Relaxed surfaces of TaVMo2B4 (Cm)

Miller indices refer to the conventional cell with roughly a = 6.3 Å, b = 6.1 Å, c = 4.5 Å, beta = 110.6°. A slab's termination, or an adsorbate's site, needn't be the most stable one. Unless it was free, the lattice is the bulk crystal's, which may come from another functional.

A (110) slab (12 B, 6 Mo, 3 Ta and 3 V atoms), relaxed in r2SCAN with the first 8 atoms held:
24
Lattice="4.4113 0 0 -1.1365 4.3526 0 0 0 26.3562" pbc="T T F"
B 2.202 0.685 11.715
Ta 3.277 4.336 11.904
Mo 1.068 2.655 12.343
B 3.254 1.937 12.556
B -0.06 1.247 13.858
V 2.137 0.594 14.027
Mo 3.212 3.215 14.48
B 1.024 2.517 14.641
B 1.175 3.88 7.532
Ta 3.407 3.224 7.667
B 3.372 0.83 8.045
Mo 1.178 1.517 8.166
B 0.056 0.115 9.578
V 1.131 3.815 9.8
Mo 3.345 2.095 10.183
B 1.148 1.394 10.377
B 2.085 1.808 15.985
Ta -0.119 1.102 16.212
Mo 0.943 3.764 16.57
B 3.145 3.06 16.821
V 2.047 1.697 18.236
B -0.146 2.356 18.412
Mo 3.092 4.318 18.617
B 0.916 3.712 18.839

A (001) slab (12 B, 6 Mo, 3 Ta and 3 V atoms), relaxed in r2SCAN with the first 8 atoms held:
24
Lattice="4.4113 0 0 -0.1318 4.4094 0 0 0 25.7949" pbc="T T F"
V 3.279 1.099 11.714
Ta 1.003 3.308 11.66
B 1.064 1.098 12.388
B 3.214 3.313 12.388
B 4.392 0.019 13.418
B 2.162 2.183 13.386
Mo -0.063 2.206 14.134
Mo 2.072 4.407 14.134
Ta 4.408 0.003 7.454
V 2.144 2.2 7.638
B 2.21 0.006 8.166
B 4.34 2.201 8.166
B 3.272 1.106 9.185
B 1.009 3.302 9.154
Mo 1.069 1.101 9.94
Mo 3.211 3.308 9.94
Ta 2.14 2.205 15.873
V -0.129 4.406 15.912
B -0.065 2.204 16.638
B 2.075 4.408 16.638
B 3.298 1.08 17.637
B 0.984 3.326 17.641
Mo 1.067 1.097 18.233
Mo 3.215 3.31 18.233

A (10-1) slab (20 B, 10 Mo, 5 Ta and 5 V atoms), relaxed in r2SCAN with the first 12 atoms held:
40
Lattice="6.1446 0 0 0 6.3455 0 0 0 24.0699" pbc="T T F"
B 0 6.272 10.318
B 3.072 6.337 10.304
B 1.529 3.266 11.651
B 4.616 3.266 11.651
Mo 1.539 5.608 11.908
Mo 4.605 5.608 11.908
Ta 0 1.6 12.156
V 3.072 1.631 12.2
B 3.072 3.904 12.419
B 0 3.969 12.404
B 1.543 0.897 13.751
B 4.601 0.897 13.751
B 1.551 1.646 7.514
B 4.593 1.646 7.514
B 0 2.291 7.682
B 3.072 2.287 7.898
Mo 1.513 3.915 7.882
Mo 4.631 3.915 7.882
Ta 0 6.324 7.955
V 3.072 0.028 8.059
B 1.542 5.639 9.534
B 4.603 5.639 9.534
Mo 1.538 1.614 9.837
Mo 4.607 1.614 9.837
Ta 3.072 3.946 10.038
V 0 3.991 10.052
Mo 1.532 3.246 14.011
Mo 4.613 3.246 14.011
V 0 5.609 14.258
Ta 3.072 5.568 14.264
B 0 1.544 14.526
B 3.072 1.598 14.506
Mo 1.555 0.865 16.034
Mo 4.59 0.865 16.034
V 3.072 3.321 16.171
Ta 0 3.242 16.297
B 1.544 4.906 16.274
B 4.601 4.906 16.274
B 0 5.579 16.521
B 3.072 5.553 16.606

A (110) slab (12 B, 6 Mo, 3 Ta and 3 V atoms), relaxed in r2SCAN with the first 8 atoms held:
24
Lattice="4.4113 0 0 -1.1365 4.3526 0 0 0 26.3935" pbc="T T F"
B -0.06 1.247 11.715
V 2.137 0.594 11.884
Mo 3.212 3.215 12.337
B 1.024 2.517 12.498
B 2.07 1.803 13.838
Ta -0.13 1.1 14.026
Mo 0.936 3.773 14.466
B 3.122 3.055 14.678
B 0.046 0.022 7.48
V 1.111 3.785 7.79
B 1.116 1.364 7.956
Mo 3.309 2.057 8.104
B 2.187 0.692 9.577
Ta 3.276 4.329 9.78
Mo 1.068 2.646 10.177
B 3.251 1.94 10.388
B -0.182 2.373 16.009
V 2.017 1.7 16.206
Mo 3.081 4.34 16.556
B 0.894 3.651 16.745
Ta -0.224 2.262 18.307
Mo 1.987 0.555 18.547
B 1.988 2.943 18.543
B 3.049 4.301 18.869

A (201) slab (20 B, 10 Mo, 5 Ta and 5 V atoms), relaxed in r2SCAN with the first 12 atoms held:
40
Lattice="6.1446 0 0 3.0723 6.347 0 0 0 24.0882" pbc="T T F"
B 1.543 1.654 10.338
B 4.601 1.654 10.338
B 6.145 4.687 11.65
B 3.072 4.709 11.713
Ta 3.072 2.355 11.932
V 6.145 2.395 11.896
Mo 1.539 0.02 12.182
Mo 4.605 0.02 12.182
B 4.616 4.023 12.438
B 7.674 4.023 12.438
B 6.145 0.708 13.75
B 3.072 0.731 13.813
B 3.072 6.315 7.493
B 6.145 6.334 7.563
Ta 6.145 4.001 7.801
B 4.598 5.663 7.816
B 7.692 5.663 7.816
V 3.072 4.08 7.911
Mo 1.549 1.622 8.057
Mo 4.596 1.622 8.057
B 3.072 2.324 9.555
B 6.145 2.34 9.597
V 3.072 0.025 9.837
Ta 3.072 6.326 9.826
Mo 4.613 4.006 10.082
Mo 7.676 4.006 10.082
V 3.072 4.749 14.045
Ta 6.145 4.707 14.052
Mo 1.532 2.372 14.251
Mo 4.613 2.372 14.251
B 1.528 0.051 14.555
B 4.616 0.051 14.555
V 3.072 0.787 16.036
Ta 6.145 0.741 16.136
B 3.072 3.032 16.235
Mo 4.588 4.679 16.206
Mo 7.701 4.679 16.206
B 6.145 3.074 16.31
B 1.553 2.408 16.571
B 4.592 2.408 16.571

A (011) slab (24 B, 12 Mo, 6 Ta and 6 V atoms), relaxed in r2SCAN with the first 16 atoms held:
48
Lattice="6.3311 0 0 -1.5838 7.4488 0 0 0 24.1931" pbc="T T F"
Mo 1.582 5.038 10.923
Mo 4.748 5.033 10.927
B 0.001 1.52 11.217
B 3.166 1.508 11.225
B 3.134 3.346 11.176
B 0.027 3.364 11.202
Ta 0.001 7.285 11.489
V 3.16 7.315 11.533
Mo 1.582 2.499 12.663
Mo 4.748 2.504 12.66
B -0.031 0.811 12.912
B 3.192 0.829 12.939
B 1.582 6.435 12.953
B 4.748 6.423 12.961
Ta 3.167 4.75 13.226
V -0.005 4.781 13.27
Mo 0.013 2.604 7.562
Mo 3.151 2.605 7.56
B 4.752 1.02 7.801
B 1.578 1.069 7.893
B -0.039 6.629 7.86
B 3.202 6.622 7.851
Ta 1.578 4.93 7.996
V 4.75 4.965 8.135
Mo -0.007 0.115 9.172
Mo 3.172 0.118 9.156
B 0.014 4.04 9.466
B 3.151 4.052 9.456
B -0.014 5.874 9.478
B 3.176 5.892 9.492
Ta 4.747 2.396 9.738
V 1.579 2.434 9.762
Mo 0.005 7.412 14.403
Mo 3.158 7.404 14.406
B 1.584 3.906 14.675
B 4.745 3.9 14.667
B 1.556 5.745 14.677
B 4.772 5.747 14.676
Ta 0.001 2.211 15.021
V 3.162 2.219 15.076
Mo -0.006 4.837 16.07
Mo 3.169 4.838 16.078
B 4.728 1.323 16.349
B 1.627 3.177 16.315
B 4.704 3.174 16.313
B 1.602 1.326 16.353
V 4.743 7.246 16.559
Ta 1.583 7.19 16.686

A (023) slab (32 B, 16 Mo, 8 Ta and 8 V atoms), relaxed in r2SCAN with the first 32 atoms held:
64
Lattice="6.3311 0 0 1.5818 10.1331 0 0 0 24.1728" pbc="T T F"
Ta 1.585 4.537 10.003
B 3.166 6.23 10.029
B 6.332 6.243 10.023
V 4.744 4.559 10.052
B 3.134 8.048 10.296
B 6.358 8.062 10.325
Mo 1.582 9.759 10.337
Mo 4.748 9.754 10.34
Ta 4.75 1.742 11.28
V 1.578 1.765 11.328
B 3.166 3.448 11.3
B 6.332 3.435 11.306
B 3.192 5.267 11.602
B 6.3 5.254 11.572
Mo 1.582 6.959 11.616
Mo 4.748 6.965 11.614
B 3.166 0.641 12.583
B 6.332 0.654 12.576
Ta 3.167 9.081 12.556
V 6.326 9.103 12.605
B 3.134 2.459 12.849
B 6.358 2.473 12.878
Mo 1.582 4.17 12.89
Mo 4.748 4.165 12.893
Ta 6.332 6.287 13.833
V 3.16 6.309 13.882
B 1.582 7.979 13.859
B 4.748 7.993 13.853
B 1.55 9.798 14.126
Mo 1.582 1.37 14.17
Mo 4.748 1.376 14.167
B 4.774 9.811 14.155
Ta 6.331 0.067 7.513
B 1.611 1.69 7.571
B 4.72 1.693 7.58
V 3.166 0.117 7.676
B 1.588 3.517 7.853
Mo 3.175 5.111 7.89
Mo 6.321 5.111 7.891
B 4.744 3.557 7.959
Ta 4.75 7.281 8.686
B 3.159 9.023 8.721
B 6.34 9.004 8.723
V 1.58 7.313 8.808
Mo 6.338 2.387 9.03
B 1.589 0.699 9.101
B 4.742 0.682 9.08
Mo 3.159 2.395 9.052
B 1.584 5.215 15.091
B 4.745 5.217 15.092
Ta 3.167 3.486 15.162
V 6.327 3.488 15.229
B 1.606 7.058 15.45
Mo 3.168 8.75 15.421
Mo 6.324 8.747 15.415
B 4.722 7.061 15.451
V 3.16 0.848 16.27
B 1.564 2.383 16.315
B 4.765 2.381 16.317
Ta 6.334 0.773 16.38
B 1.538 4.211 16.606
B 4.79 4.212 16.609
Mo 3.164 5.84 16.553
Mo 6.33 5.825 16.562

A (11-3) slab (32 B, 16 Mo, 8 Ta and 8 V atoms), relaxed in r2SCAN with the first 28 atoms held:
64
Lattice="4.4113 0 0 -0.741 12.8353 0 0 0 27.6732" pbc="T T F"
Mo 2.471 10.515 11.545
B 2.381 8.169 11.567
B 1.197 4.744 11.7
V 1.133 2.432 11.789
B 0.151 6.135 12.307
Mo 0.195 8.437 12.266
B 3.347 2.651 12.426
Ta 3.277 0.336 12.461
B 2.249 4.004 13.013
Mo 2.339 6.35 12.991
B 1.065 0.578 13.146
V 0.26 11.102 13.236
Mo 0.063 4.271 13.713
B 0.019 1.97 13.754
Ta 2.404 9.005 13.907
B 2.474 11.321 13.873
Mo 2.207 2.185 14.437
B 1.376 12.674 14.46
B 0.192 9.248 14.593
V 0.128 6.936 14.682
Mo 4.343 0.106 15.159
B 3.558 10.64 15.2
B 2.342 7.156 15.319
Ta 2.272 4.84 15.354
B 1.244 8.508 15.906
Mo 1.334 10.855 15.884
B 0.061 5.083 16.039
V -0.004 2.771 16.129
V 2.322 2.003 7.687
B 0.067 2.347 8.119
Ta 4.388 0.005 8.151
B 3.408 3.575 8.748
B 2.187 0.174 8.834
V 1.389 10.776 9.011
Mo 1.223 3.752 9.448
B 1.133 1.532 9.477
B 3.61 10.946 9.534
Ta 3.54 8.653 9.576
B 2.528 12.295 10.106
Mo 3.356 1.772 10.162
B 1.332 8.885 10.228
V 1.247 6.575 10.429
B 0.273 10.252 10.833
Ta 3.4 4.533 10.922
Mo 0.332 12.558 10.856
B 3.484 6.834 10.985
B 3.432 6.488 16.626
Mo 3.474 8.788 16.641
Ta 2.132 0.702 16.786
B 2.199 3.025 16.81
Mo 1.22 6.686 17.242
B 1.106 4.37 17.405
B 4.338 0.955 17.505
V 3.529 11.501 17.494
Mo 3.334 4.606 17.921
B 3.289 2.34 18.109
Ta 1.244 9.38 18.225
B 1.329 11.694 18.17
Mo 1.067 2.493 18.673
B 0.985 0.207 18.813
B 3.466 9.732 18.852
Mo 3.208 0.373 19.346
B 2.399 10.938 19.48
Mo 0.148 11.238 20.02

A (11-1) slab (12 B, 6 Mo, 3 Ta and 3 V atoms), relaxed in r2SCAN with the first 8 atoms held:
24
Lattice="4.4113 0 0 -1.0047 5.3535 0 0 0 24.1975" pbc="T T F"
V 1.133 4.019 10.918
B 3.254 0.65 11.098
B 3.347 4.548 11.335
Mo 1.068 1.253 11.542
Ta 3.277 2.618 12.616
B 0.019 4.692 12.82
B 1.065 3.193 13.061
Mo 2.207 5.242 13.28
V 2.267 1.47 7.651
B 3.382 3.413 7.71
B 0.027 2.042 7.823
Mo 1.197 3.911 8.224
Ta 4.393 0.018 9.028
B 1.11 2.091 9.428
B 2.187 0.563 9.613
Mo 3.32 2.605 9.881
V 1.017 1.297 14.31
B 2.125 3.271 14.572
B 3.242 1.789 14.78
Mo -0.068 3.863 15.042
Ta 2.133 5.225 16.053
B -0.1 1.862 16.289
B 0.94 0.483 16.399
Mo 2.067 2.423 16.585

A (021) slab (20 B, 10 Mo, 5 Ta and 5 V atoms), relaxed in r2SCAN with the first 16 atoms held:
40
Lattice="5.447 0 0 -1.8385 6.0582 0 0 0 27.3281" pbc="T T F"
V 1.089 1.989 11.428
Ta 0.13 5 11.397
Mo 3.829 2.817 11.612
Mo 2.907 5.845 11.616
B 2.833 0.893 12.414
B 1.956 3.873 12.433
B 1.2 0.364 13.072
B 0.289 3.395 13.06
Ta 4.764 1.445 13.879
V 3.884 4.492 13.91
Mo 2.093 2.29 14.098
Mo 1.177 5.32 14.093
B 1.142 0.318 14.914
B 0.181 3.396 14.896
B 3.084 5.898 15.542
B 3.995 2.867 15.554
B 0.892 1.923 7.774
B 4.776 1.412 8.189
B 3.78 4.515 8.286
Ta 2.812 2.516 8.777
V 1.969 5.54 8.996
Mo 0.088 3.386 9.125
Mo 1.022 0.298 9.152
B 4.627 1.396 9.987
B 3.644 4.434 10.013
B 2.942 0.907 10.528
B 2.005 3.891 10.557
Ta 2.119 3.937 16.347
V 3.063 0.947 16.39
Mo 0.383 1.775 16.59
Mo -0.554 4.801 16.58
B 3.916 2.807 17.433
B 2.985 5.899 17.378
B 1.299 5.381 17.958
B 2.231 2.333 18.094
V 0.356 3.51 18.776
Ta 1.269 0.354 18.878
Mo 4.039 1.164 18.971
Mo 3.083 4.295 18.959
B 1.266 5.308 19.7

A (112) slab (24 B, 12 Mo, 6 Ta and 6 V atoms), relaxed in r2SCAN with the first 22 atoms held:
48
Lattice="4.4113 0 0 -1.4001 10.7782 0 0 0 26.1732" pbc="T T F"
Mo 0.936 6.031 10.895
Ta -1.398 10.77 11.019
B -0.06 2.311 11.214
B 3.122 5.761 11.593
V 2.137 2.046 11.833
Mo 3.08 8.065 11.758
B 2.07 4.331 12.071
B 0.892 7.765 12.409
Mo 0.804 10.09 12.618
Ta -0.13 4.05 12.742
B -0.191 6.37 12.936
B 2.99 9.82 13.316
Mo -0.063 1.346 13.48
V 2.006 6.105 13.556
B 1.938 8.39 13.793
B 2.161 1.046 14.132
Mo 2.073 3.371 14.34
Ta -0.262 8.109 14.464
B -0.323 10.429 14.659
B -0.153 3.1 15.038
Mo -0.195 5.405 15.203
V 1.874 10.164 15.278
Mo -0.154 8.693 7.654
B 2.003 8.355 8.171
Mo 1.93 10.613 8.456
B 0.939 7.116 8.731
B -0.257 10.44 8.958
Mo 1.077 1.941 9.311
Ta 3.164 6.733 9.332
B 3.081 9.032 9.523
B 3.268 1.719 9.81
Mo 3.196 3.981 10.128
V 0.868 8.812 10.194
B 2.204 0.308 10.337
B 1.027 3.709 10.707
B 3.2 1.675 15.516
B 2.019 5.086 15.881
Mo 1.942 7.376 15.991
Ta 1.011 1.359 16.198
B 0.948 3.707 16.402
B -0.257 7.115 16.712
Mo -0.354 9.364 16.826
V 3.139 3.486 16.881
B 3.102 5.713 17.242
B 1.869 9.16 17.434
Ta 0.931 5.533 17.902
B 0.831 7.887 18.057
V 2.947 7.532 18.474

A (11-2) slab (20 B, 10 Mo, 5 Ta and 5 V atoms), relaxed in r2SCAN with the first 16 atoms held:
40
Lattice="4.4113 0 0 -0.8729 8.7898 0 0 0 26.0014" pbc="T T F"
Mo 1.068 0.211 11.157
B 1.197 5.265 11.206
B 0.151 6.738 11.576
V 1.133 2.999 11.674
Mo 2.339 7.062 12.215
B 3.347 3.321 12.267
B 2.249 4.751 12.623
Ta 3.277 1.042 12.682
B 1.065 1.394 13.318
Mo 0.063 5.13 13.269
B 0.019 2.867 13.688
V 0.128 7.919 13.787
Mo 2.207 3.191 14.327
B 2.342 8.24 14.379
B 2.117 0.881 14.735
Ta 2.272 5.962 14.794
V 2.303 1.934 7.678
B 0.056 2.334 8.054
Ta 4.387 0.05 8.472
B 3.399 3.647 8.484
B 2.186 0.3 9.083
Mo 1.209 3.943 9.138
B 1.134 1.763 9.525
V 1.24 6.854 9.646
Mo 3.342 2.102 10.171
B 3.481 7.21 10.162
Ta 3.398 4.934 10.478
B 2.382 8.597 10.485
Mo -0.061 1.272 15.408
B 0.065 6.327 15.431
V 0.005 4.086 15.818
B 3.43 7.793 15.782
Mo 1.22 8.082 16.357
B 2.209 4.378 16.455
Ta 2.128 2.112 16.886
B 1.12 5.834 16.886
Mo 3.339 6.086 17.339
B -0.067 2.561 17.44
B 3.285 3.86 17.871
Mo 1.031 4.236 18.346

A (101) slab (28 B, 14 Mo, 7 Ta and 7 V atoms), relaxed in r2SCAN with the first 24 atoms held:
56
Lattice="6.1446 0 0 0 8.9651 0 0 0 24.7421" pbc="T T F"
B 0 4.985 10.423
B 3.072 5.021 10.479
Mo 1.533 6.743 10.547
Mo 4.611 6.743 10.547
V 0 2.815 11.199
Ta 3.072 2.784 11.243
B 1.529 4.524 11.345
B 4.616 4.524 11.345
B 3.072 7.779 11.91
Mo 1.539 0.573 12.034
Mo 4.605 0.573 12.034
B 0 7.816 11.966
Ta 0 5.579 12.73
V 3.072 5.609 12.686
B 1.543 7.319 12.832
B 4.601 7.319 12.832
B 0 1.609 13.397
B 3.072 1.646 13.453
Mo 1.533 3.367 13.521
Mo 4.611 3.367 13.521
V 0 8.404 14.173
Ta 3.072 8.374 14.217
B 1.529 1.148 14.319
B 4.616 1.148 14.319
B 0 8.335 7.521
B 3.072 8.413 7.595
Mo 1.541 1.068 7.679
Mo 4.603 1.068 7.679
B 1.531 7.848 8.147
B 4.613 7.848 8.147
Ta 3.072 6.14 8.302
V 0 6.251 8.426
B 0 2.23 8.98
B 3.072 2.175 8.959
Mo 1.521 3.982 9.12
Mo 4.624 3.982 9.12
V 3.072 0.014 9.757
Ta 0 8.941 9.759
B 1.539 1.717 9.854
B 4.606 1.717 9.854
B 3.072 4.428 14.876
B 0 4.45 14.898
Mo 1.542 6.155 14.974
Mo 4.603 6.155 14.974
V 3.072 2.196 15.607
Ta 0 2.188 15.723
B 1.546 3.963 15.779
B 4.598 3.963 15.779
Mo 1.518 8.853 16.328
Mo 4.627 8.853 16.328
B 0 7.233 16.69
B 3.072 7.237 16.699
V 0 5.107 17.02
Ta 3.072 4.996 17.151
B 1.522 6.697 17.209
B 4.623 6.697 17.209

A (111) slab (16 B, 8 Mo, 4 Ta and 4 V atoms), relaxed in r2SCAN with the first 12 atoms held:
32
Lattice="4.4113 0 0 -1.2683 6.9365 0 0 0 25.5251" pbc="T T F"
B 2.202 0.426 10.843
Ta -1.266 6.924 11.424
Mo 3.212 4.121 11.467
B 1.024 3.669 12.024
B -0.06 2.186 12.188
V 2.137 1.776 12.722
Mo 0.936 5.87 12.803
B 3.122 5.434 13.412
B 2.07 3.93 13.52
Mo -0.063 0.689 14.144
Ta -0.13 3.492 14.1
B 2.161 0.237 14.7
Mo -0.015 5.773 7.665
B 2.14 5.297 8.05
B 1.066 3.963 8.267
Ta 3.295 3.429 8.764
Mo 3.321 0.525 8.882
B 1.145 0.15 9.389
B 3.205 5.597 9.552
Mo 1.063 2.375 10.088
V 0.992 5.213 10.137
B 3.257 1.933 10.713
B -0.195 5.698 14.888
Mo 2.082 2.41 15.405
V 2.03 5.284 15.482
B -0.118 1.984 16.027
B 3.221 0.506 16.193
Mo -0.21 4.125 16.718
Ta 1.041 0.089 16.783
B 2.012 3.772 17.266
B 0.977 2.385 17.554
V 3.111 1.961 17.847
